Relaxed point defects in Mg2Sn3O8 (P63mc)

Each is one defect in a periodic cell, named by the atoms that it adds and removes. Nearby atoms may have rearranged, and its site needn't be the most stable one. Unless it was free, the lattice is the bulk crystal's, which may come from another functional.

Ga in place of one Sn atom (GaMg12O48Sn17, charge +1, atomic moments summing to 1.7 μB), loosely relaxed in r2SCAN:
78
Lattice="-9.3675 -5.4083 0 0 -10.8166 0 -6.245 0 9.3295" pbc="T T T"
O -7.634 -13.62 0.308
O -9.374 -10.616 0.295
O -3.119 -10.616 0.305
O -7.983 -8.21 0.289
O -4.506 -8.22 0.289
O -1.714 -8.198 0.328
O -6.251 -5.234 0.339
O -4.865 -2.813 0.324
O -1.411 -2.797 0.303
O -6.235 -10.836 0.398
O -9.368 -5.397 0.433
O -3.133 -5.409 0.44
Sn -6.253 -12.602 1.517
Sn -7.789 -9.924 1.473
Sn -4.701 -9.93 1.49
Sn -1.54 -9.928 1.509
Sn -9.377 -7.19 1.482
Sn -3.122 -7.189 1.508
Sn -7.835 -4.52 1.523
Sn -4.67 -4.524 1.526
Sn -1.585 -4.511 1.494
O -6.246 -8.99 2.436
O -9.378 -14.384 2.479
O -10.907 -11.722 2.459
O -7.841 -11.715 2.46
O -4.674 -11.725 2.466
O -10.954 -6.326 2.462
O -7.8 -6.332 2.462
O -4.709 -6.338 2.472
O -3.127 -3.588 2.479
O -9.361 -9.012 2.603
O -3.127 -9.022 2.616
O -6.262 -3.601 2.635
Mg -9.399 -12.596 3.502
Mg -6.26 -7.216 3.473
Mg -3.128 -1.801 3.475
Mg -3.127 -9.064 4.636
Mg -9.328 -8.982 4.621
Mg -6.315 -3.567 4.671
O -8.051 -13.374 4.982
O -11.08 -8.057 5
O -7.601 -8 4.977
O -4.806 -8.012 5.003
O -12.489 -5.644 4.978
O -6.24 -5.577 4.954
O -4.539 -2.628 4.961
O -10.854 -13.395 5.056
O -9.44 -10.939 5.062
O -6.272 -10.812 5.123
O -9.386 -5.387 5.12
O -12.396 -10.875 5.167
Ga -10.903 -11.737 6.084
Sn -12.505 -9.055 6.097
Sn -4.659 -6.276 6.097
Sn -7.831 -11.684 6.214
Sn -6.232 -9.033 6.186
Sn -10.908 -6.311 6.182
Sn -7.825 -6.278 6.157
Sn -9.41 -3.6 6.208
Sn -4.721 -0.902 6.162
O -14.003 -15.316 7.117
O -12.387 -12.672 7.144
O -10.836 -9.987 7.139
O -14.012 -9.939 7.146
O -9.35 -7.256 7.111
O -7.77 -4.467 7.098
O -6.261 -1.852 7.106
O -7.809 -9.875 7.16
O -10.966 -4.521 7.157
O -9.43 -12.585 7.269
O -12.491 -7.262 7.27
O -6.203 -7.183 7.27
Mg -12.48 -14.521 8.217
Mg -9.282 -8.978 8.204
Mg -6.244 -3.607 8.158
Mg -15.603 -12.61 9.325
Mg -9.393 -12.613 9.298
Mg -12.491 -7.225 9.326

Ga in place of one Sn atom (GaMg12O48Sn17, atomic moments summing to 0.8 μB), loosely relaxed in r2SCAN:
78
Lattice="-9.3675 -5.4083 0 0 -10.8166 0 -6.245 0 9.3295" pbc="T T T"
Mg -9.373 -12.614 0.013
Mg -6.25 -7.212 0.003
O -7.637 -13.613 0.315
O -9.373 -10.611 0.301
O -3.13 -10.624 0.318
O -7.984 -8.206 0.307
O -4.519 -8.222 0.301
O -1.735 -8.214 0.31
O -6.253 -5.212 0.325
O -4.864 -2.8 0.327
O -1.407 -2.793 0.31
O -6.249 -10.823 0.435
O -9.371 -5.403 0.435
O -3.138 -5.404 0.43
Sn -6.256 -12.595 1.527
Sn -7.794 -9.923 1.496
Sn -4.709 -9.93 1.51
Sn -1.545 -9.93 1.507
Sn -9.378 -7.184 1.501
Sn -3.127 -7.187 1.495
Sn -7.837 -4.516 1.515
Sn -4.669 -4.52 1.517
Sn -1.592 -4.513 1.494
O -10.904 -11.733 2.435
O -9.381 -14.38 2.465
O -7.852 -11.723 2.462
O -4.672 -11.728 2.479
O -6.252 -8.981 2.454
O -10.953 -6.32 2.474
O -7.79 -6.325 2.464
O -4.715 -6.335 2.457
O -3.127 -3.586 2.475
O -9.372 -9.011 2.615
O -3.128 -9.015 2.619
O -6.255 -3.607 2.635
Mg -9.403 -12.597 3.519
Mg -6.248 -7.21 3.5
Mg -3.126 -1.808 3.498
Mg -12.478 -14.437 4.666
Mg -9.349 -9.019 4.662
Mg -6.267 -3.595 4.694
O -10.799 -13.396 5.006
O -8.001 -13.408 4.967
O -9.408 -10.993 5.003
O -11.079 -8.034 4.99
O -7.621 -8.009 4.981
O -4.829 -8.023 4.992
O -12.489 -5.622 4.979
O -6.228 -5.602 4.974
O -4.509 -2.625 4.977
O -12.425 -10.858 5.129
O -6.257 -10.817 5.112
O -9.372 -5.398 5.112
Ga -10.919 -11.72 6.093
Sn -12.468 -9.073 6.143
Sn -4.626 -6.298 6.144
Sn -7.827 -11.697 6.177
Sn -6.238 -9.04 6.181
Sn -10.903 -6.304 6.176
Sn -7.817 -6.283 6.168
Sn -9.397 -3.599 6.178
Sn -4.713 -0.907 6.166
O -14.009 -15.313 7.123
O -12.394 -12.641 7.109
O -10.867 -9.99 7.107
O -14.044 -9.919 7.135
O -7.825 -9.891 7.139
O -9.356 -7.254 7.121
O -10.961 -4.504 7.138
O -7.778 -4.473 7.109
O -6.26 -1.843 7.11
O -9.404 -12.599 7.258
O -12.482 -7.238 7.284
O -6.218 -7.203 7.287
Mg -12.477 -14.44 8.177
Mg -9.351 -9.023 8.167
Mg -6.242 -3.606 8.152
Mg -9.392 -12.613 9.274
